Relaxed structures from a DFT study of one W atom on free-standing monolayer 1H-MoS2 with a 21.8° tilt boundary of pentagons and heptagons, with Mo-Mo bonds

They can include metastable forms and reference structures, such as a clean host or a free molecule. Learned potentials proposed many of the starting structures, and made any amorphous part.

A slab (Mo40S80W), relaxed in r2SCAN+rVV10:
121
Lattice="16.932 0 0 0 20.971 0 0 0 17" pbc="T T F"
S 2.387 7.431 6.838
S 10.852 7.424 6.825
S 4.824 9.436 6.769
S 13.275 9.448 6.755
S 10.367 10.485 6.833
S 4.823 11.534 6.768
S 13.274 11.522 6.754
S 2.387 13.539 6.836
S 10.852 13.546 6.823
S 6.528 0 6.94
S 3.598 1.428 6.861
S 12.155 1.435 6.859
S 9.019 2.269 6.859
S 0.5 2.389 6.936
S 6.097 3.292 6.891
S 14.575 3.363 6.946
S 2.981 4.429 6.902
S 11.473 4.418 6.903
S 8.449 5.464 6.857
S 16.925 5.496 6.922
S 5.454 6.457 6.855
S 13.934 6.517 6.903
S 7.878 8.704 6.89
S 16.354 8.699 6.906
S 1.894 10.485 6.859
S 7.878 12.265 6.889
S 16.354 12.271 6.905
S 5.454 14.514 6.853
S 13.934 14.453 6.901
S 8.449 15.506 6.854
S 16.925 15.474 6.919
S 2.981 16.542 6.899
S 11.474 16.553 6.9
S 14.575 17.608 6.944
S 6.097 17.679 6.889
S 0.5 18.582 6.934
S 9.018 18.702 6.857
S 3.598 19.544 6.86
S 12.156 19.537 6.857
S 15.169 0 7.115
Mo 10.415 1.167 8.443
Mo 7.242 1.815 8.432
Mo 4.27 3.102 8.434
Mo 9.626 4.087 8.428
Mo 6.672 5.076 8.414
Mo 3.629 6.135 8.432
Mo 12.079 6.145 8.436
Mo 9.061 7.206 8.41
Mo 6.087 8.189 8.405
Mo 14.587 8.272 8.438
Mo 3.013 9.073 8.421
Mo 11.461 9.076 8.417
Mo 0.116 10.485 8.43
Mo 8.619 10.485 8.402
Mo 3.013 11.898 8.419
Mo 11.461 11.895 8.415
Mo 14.587 12.698 8.436
Mo 6.086 12.782 8.403
Mo 0.61 13.73 8.45
Mo 9.061 13.765 8.408
Mo 3.629 14.836 8.429
Mo 12.079 14.826 8.433
Mo 6.672 15.895 8.411
Mo 9.626 16.883 8.425
Mo 4.27 17.869 8.432
Mo 7.242 19.155 8.43
Mo 10.415 19.804 8.441
Mo 4.621 0 8.473
Mo 13.156 0 8.491
Mo 1.846 1.308 8.517
Mo 12.748 3.118 8.469
Mo 1.183 4.136 8.495
Mo 15.131 5.14 8.478
Mo 0.61 7.24 8.452
Mo 15.131 15.83 8.476
Mo 1.183 16.834 8.493
Mo 12.749 17.853 8.467
Mo 1.846 19.663 8.516
Mo 15.698 1.981 8.58
Mo 15.698 18.99 8.579
S 6.565 -0.001 9.947
S 7.875 8.712 9.918
S 7.875 12.259 9.917
S 9.007 2.286 10.005
S 6.112 3.313 9.959
S 11.441 4.442 9.985
S 3.04 4.456 10
S 8.44 5.479 9.973
S 16.918 5.546 10.03
S 5.475 6.472 9.974
S 13.908 6.55 9.996
S 2.412 7.449 10.03
S 10.831 7.439 10.014
S 16.348 8.72 9.971
S 4.839 9.438 10.05
S 1.906 10.486 9.986
S 10.353 10.486 9.986
S 4.839 11.533 10.049
S 16.348 12.251 9.969
S 2.412 13.523 10.028
S 10.831 13.532 10.011
S 13.907 14.421 9.993
S 5.475 14.5 9.972
S 16.918 15.425 10.027
S 8.44 15.492 9.97
S 3.04 16.515 9.997
S 11.441 16.528 9.982
S 6.111 17.657 9.957
S 9.007 18.684 10.002
W 0.434 -0.001 10.054
S 15.028 -0.001 10.072
S 3.636 1.494 10.066
S 12.094 1.452 10.073
S 14.504 3.434 10.065
S 13.255 9.45 10.099
S 13.255 11.521 10.099
S 14.504 17.536 10.062
S 3.636 19.475 10.065
S 12.093 19.518 10.072
S 0.48 2.431 10.246
S 0.48 18.539 10.244

A slab (Mo40S80W, net moment 2 μB), relaxed in r2SCAN+rVV10:
121
Lattice="16.932 0 0 0 20.971 0 0 0 17" pbc="T T F"
S 2.389 7.431 6.838
S 10.852 7.425 6.827
S 4.825 9.435 6.77
S 13.275 9.448 6.756
S 10.368 10.485 6.836
S 4.828 11.532 6.771
S 13.276 11.522 6.756
S 2.39 13.539 6.837
S 10.854 13.546 6.826
S 6.53 0 6.942
S 3.6 1.427 6.86
S 12.157 1.435 6.859
S 9.02 2.269 6.862
S 0.502 2.389 6.934
S 6.099 3.292 6.893
S 14.576 3.363 6.945
S 2.983 4.429 6.901
S 11.474 4.418 6.904
S 8.451 5.465 6.859
S 16.927 5.496 6.92
S 5.457 6.456 6.856
S 13.934 6.518 6.903
S 7.879 8.706 6.893
S 16.355 8.699 6.905
S 1.897 10.485 6.859
S 7.881 12.266 6.892
S 16.355 12.271 6.905
S 5.457 14.512 6.856
S 13.935 14.453 6.902
S 8.451 15.507 6.857
S 16.927 15.473 6.919
S 2.984 16.541 6.9
S 11.475 16.553 6.901
S 14.576 17.608 6.944
S 6.099 17.678 6.891
S 0.502 18.581 6.933
S 9.02 18.702 6.859
S 3.6 19.544 6.859
S 12.156 19.537 6.858
S 15.17 0 7.114
Mo 10.418 1.167 8.445
Mo 7.243 1.815 8.434
Mo 4.272 3.102 8.434
Mo 9.627 4.088 8.43
Mo 6.674 5.076 8.416
Mo 3.631 6.134 8.432
Mo 12.081 6.145 8.437
Mo 9.062 7.206 8.413
Mo 6.087 8.187 8.407
Mo 14.589 8.273 8.437
Mo 3.015 9.073 8.421
Mo 11.462 9.076 8.418
Mo 0.118 10.485 8.43
Mo 8.621 10.487 8.406
Mo 3.016 11.897 8.421
Mo 11.463 11.895 8.418
Mo 14.589 12.698 8.437
Mo 6.09 12.781 8.407
Mo 0.613 13.729 8.45
Mo 9.063 13.766 8.411
Mo 3.632 14.835 8.431
Mo 12.082 14.826 8.435
Mo 6.674 15.895 8.414
Mo 9.627 16.884 8.428
Mo 4.272 17.868 8.433
Mo 7.244 19.156 8.432
Mo 10.416 19.805 8.443
Mo 4.623 -0.001 8.473
Mo 13.158 0 8.491
Mo 1.847 1.308 8.515
Mo 12.751 3.119 8.47
Mo 1.185 4.137 8.493
Mo 15.132 5.141 8.477
Mo 0.612 7.24 8.45
Mo 15.133 15.83 8.476
Mo 1.185 16.833 8.492
Mo 12.75 17.853 8.468
Mo 1.847 19.662 8.515
Mo 15.7 1.98 8.579
Mo 15.7 18.989 8.578
S 6.566 -0.001 9.948
S 7.876 8.713 9.92
S 7.878 12.261 9.921
S 9.008 2.286 10.006
S 6.112 3.312 9.96
S 11.444 4.442 9.986
S 3.041 4.455 9.999
S 8.442 5.479 9.976
S 16.92 5.546 10.028
S 5.476 6.471 9.976
S 13.91 6.551 9.995
S 2.413 7.448 10.029
S 10.833 7.439 10.016
S 16.35 8.72 9.97
S 1.908 10.485 9.987
S 10.355 10.486 9.989
S 16.351 12.251 9.97
S 2.414 13.522 10.028
S 10.834 13.533 10.014
S 13.91 14.421 9.994
S 5.477 14.499 9.974
S 16.92 15.425 10.027
S 8.442 15.493 9.974
S 3.042 16.514 9.998
S 11.443 16.529 9.983
S 6.113 17.658 9.959
S 9.008 18.685 10.005
W 0.436 -0.001 10.054
S 15.031 -0.001 10.07
S 3.636 1.494 10.065
S 12.097 1.452 10.074
S 14.507 3.434 10.064
S 4.839 9.437 10.052
S 13.258 9.45 10.1
S 4.841 11.532 10.051
S 13.258 11.521 10.1
S 14.507 17.536 10.062
S 3.636 19.475 10.065
S 12.095 19.518 10.072
S 0.482 2.431 10.244
S 0.481 18.538 10.244

A slab (Mo40S80W, net moment 2 μB), relaxed in r2SCAN+rVV10:
121
Lattice="16.932 0 0 0 20.971 0 0 0 17" pbc="T T F"
S 3.86 1.442 6.826
S 4.808 9.436 6.841
S 13.302 9.441 6.842
S 4.809 11.533 6.845
S 13.302 11.533 6.845
S 3.859 19.526 6.829
S 12.021 1.451 6.893
S 9.006 2.361 6.897
S 6.143 3.389 6.944
S 14.431 3.424 6.868
S 11.421 4.452 6.939
S 8.442 5.526 6.928
S 5.431 6.489 6.926
S 13.916 6.494 6.932
S 2.367 7.413 6.894
S 10.85 7.446 6.89
S 1.904 10.487 6.905
S 10.38 10.487 6.907
S 10.85 13.527 6.894
S 2.367 13.559 6.899
S 5.431 14.481 6.931
S 13.916 14.478 6.937
S 8.441 15.446 6.932
S 11.421 16.519 6.944
S 14.431 17.546 6.873
S 6.142 17.58 6.949
S 9.006 18.609 6.9
S 12.021 19.518 6.895
S 6.792 -0.001 7.011
S 14.961 -0.001 6.988
S 0.486 1.998 6.996
S 2.987 4.389 6.95
S 16.926 5.387 6.955
S 7.868 8.728 6.972
S 16.36 8.693 6.974
S 7.869 12.246 6.974
S 16.36 12.28 6.978
S 16.926 15.583 6.961
S 2.987 16.581 6.955
S 0.486 18.969 7
Mo 4.891 0 8.5
Mo 13.015 0 8.499
W 16.91 0.001 8.501
Mo 2.304 1.185 8.499
Mo 10.303 1.18 8.498
Mo 7.307 1.921 8.496
Mo 15.417 2.069 8.497
Mo 4.345 3.134 8.495
Mo 12.67 3.119 8.494
Mo 1.182 3.976 8.492
Mo 9.608 4.129 8.492
Mo 6.676 5.141 8.49
Mo 15.09 5.08 8.49
Mo 3.597 6.113 8.488
Mo 12.072 6.143 8.488
Mo 0.594 7.167 8.486
Mo 9.066 7.24 8.487
Mo 6.068 8.206 8.485
Mo 14.56 8.205 8.485
Mo 2.987 9.065 8.484
Mo 11.479 9.078 8.485
Mo 0.168 10.485 8.486
Mo 8.629 10.487 8.486
Mo 2.988 11.905 8.487
Mo 11.479 11.894 8.487
Mo 6.07 12.762 8.488
Mo 14.56 12.767 8.489
Mo 9.066 13.732 8.491
Mo 0.595 13.804 8.492
Mo 12.072 14.829 8.493
Mo 3.597 14.857 8.493
Mo 6.675 15.83 8.495
Mo 15.09 15.891 8.496
Mo 9.608 16.843 8.496
Mo 1.183 16.994 8.498
Mo 4.345 17.837 8.499
Mo 12.67 17.852 8.498
Mo 15.417 18.903 8.5
Mo 7.306 19.049 8.5
Mo 2.304 19.786 8.502
Mo 10.303 19.79 8.5
S 6.794 0.001 9.988
S 14.96 0.002 10.011
S 0.485 2.004 9.999
S 6.144 3.396 10.044
S 2.986 4.396 10.034
S 11.421 4.458 10.044
S 16.926 5.393 10.023
S 5.431 6.493 10.049
S 13.916 6.499 10.043
S 7.867 8.729 9.999
S 16.36 8.694 9.996
S 7.869 12.242 10.002
S 16.359 12.274 9.999
S 13.915 14.472 10.049
S 16.926 15.578 10.029
S 11.421 16.514 10.049
S 2.986 16.575 10.039
S 6.144 17.576 10.048
S 0.485 18.967 10.001
S 12.021 1.455 10.101
S 9.006 2.367 10.094
S 14.431 3.431 10.12
S 8.442 5.531 10.051
S 2.365 7.417 10.078
S 10.85 7.449 10.082
S 4.806 9.435 10.127
S 13.302 9.44 10.127
S 1.904 10.484 10.066
S 10.381 10.485 10.064
S 4.809 11.531 10.13
S 13.301 11.53 10.13
S 10.85 13.521 10.086
S 2.367 13.552 10.083
S 5.431 14.475 10.053
S 8.441 15.441 10.056
S 14.43 17.542 10.124
S 9.006 18.606 10.098
S 12.021 19.518 10.104
S 3.861 1.447 10.171
S 3.861 19.526 10.174

A slab (Mo40S80W), relaxed in r2SCAN+rVV10:
121
Lattice="16.932 0 0 0 20.971 0 0 0 17" pbc="T T F"
S 13.248 11.515 6.645
S 3.599 1.432 6.719
S 4.779 9.414 6.68
S 13.239 9.447 6.669
S 4.817 11.486 6.669
S 2.428 13.486 6.74
S 10.856 13.544 6.718
S 13.925 14.38 6.747
S 14.518 17.473 6.666
S 0.692 18.446 6.653
S 3.696 19.497 6.675
S 6.606 0.002 6.817
S 9.024 2.296 6.78
S 6.081 3.322 6.812
S 11.427 4.457 6.847
S 8.42 5.486 6.793
S 5.42 6.489 6.817
S 13.885 6.569 6.846
S 2.358 7.404 6.796
S 10.813 7.445 6.757
S 7.845 8.695 6.814
S 16.333 8.684 6.845
S 1.885 10.451 6.798
S 10.322 10.489 6.769
S 16.356 12.225 6.803
S 7.889 12.282 6.793
S 5.508 14.437 6.778
S 0.046 15.395 6.75
S 8.49 15.503 6.759
S 3.074 16.465 6.765
S 11.506 16.568 6.794
S 6.179 17.641 6.775
S 9.097 18.707 6.767
S 12.258 19.594 6.824
S 12.183 1.466 6.859
S 14.453 3.488 6.869
S 2.944 4.41 6.865
S 16.899 5.481 6.883
S 0.436 2.36 7.001
S 15.279 0.014 7.249
Mo 15.881 18.746 8.203
Mo 7.242 1.833 8.333
Mo 11.43 9.091 8.345
Mo 8.548 10.5 8.332
Mo 3.023 11.863 8.346
Mo 11.449 11.905 8.322
Mo 6.139 12.699 8.331
Mo 14.581 12.671 8.322
Mo 0.635 13.693 8.33
Mo 9.083 13.767 8.32
Mo 3.674 14.784 8.33
Mo 12.105 14.819 8.311
Mo 15.162 15.757 8.272
Mo 6.72 15.86 8.317
Mo 1.246 16.78 8.311
Mo 9.669 16.879 8.33
Mo 4.335 17.825 8.291
Mo 7.304 19.145 8.321
Mo 1.97 19.661 8.297
Mo 4.691 20.95 8.322
Mo 1.982 1.161 8.429
Mo 10.403 1.163 8.37
Mo 4.269 3.082 8.362
Mo 9.594 4.115 8.367
Mo 6.649 5.1 8.351
Mo 15.072 5.213 8.43
Mo 3.599 6.121 8.39
Mo 12.026 6.186 8.383
Mo 0.582 7.23 8.408
Mo 9.031 7.229 8.35
Mo 6.095 8.24 8.353
Mo 14.549 8.315 8.372
Mo 2.995 9.051 8.37
Mo 0.104 10.47 8.357
Mo 12.826 17.843 8.35
Mo 10.485 19.79 8.372
Mo 12.677 3.208 8.457
Mo 1.147 4.113 8.458
Mo 13.163 0.066 8.551
Mo 15.468 2.203 8.591
W 16.746 20.948 9.171
S 14.659 17.507 9.825
S 6.153 17.638 9.84
S 6.601 20.957 9.829
S 8.979 2.292 9.921
S 6.103 3.317 9.879
S 3.021 4.407 9.948
S 8.406 5.498 9.916
S 5.453 6.497 9.91
S 13.857 6.627 9.941
S 7.852 8.713 9.875
S 16.317 8.728 9.911
S 1.885 10.478 9.919
S 10.319 10.513 9.894
S 7.895 12.292 9.862
S 16.342 12.253 9.869
S 2.421 13.508 9.932
S 10.861 13.552 9.914
S 13.941 14.419 9.854
S 5.513 14.45 9.872
S 0.011 15.423 9.859
S 8.482 15.497 9.886
S 3.071 16.502 9.86
S 11.51 16.529 9.867
S 9.052 18.676 9.913
S 3.684 19.458 9.896
S 3.704 1.421 9.99
S 11.989 1.507 10.049
S 11.364 4.509 9.957
S 16.891 5.53 9.989
S 2.384 7.431 9.986
S 10.793 7.481 9.96
S 4.798 9.433 10.031
S 13.221 9.484 10.032
S 4.826 11.505 10.015
S 13.24 11.551 10.012
S 0.56 18.706 10.004
S 12.168 19.48 10.024
S 0.514 2.254 10.087
S 14.401 3.629 10.096
S 14.781 0.559 10.355
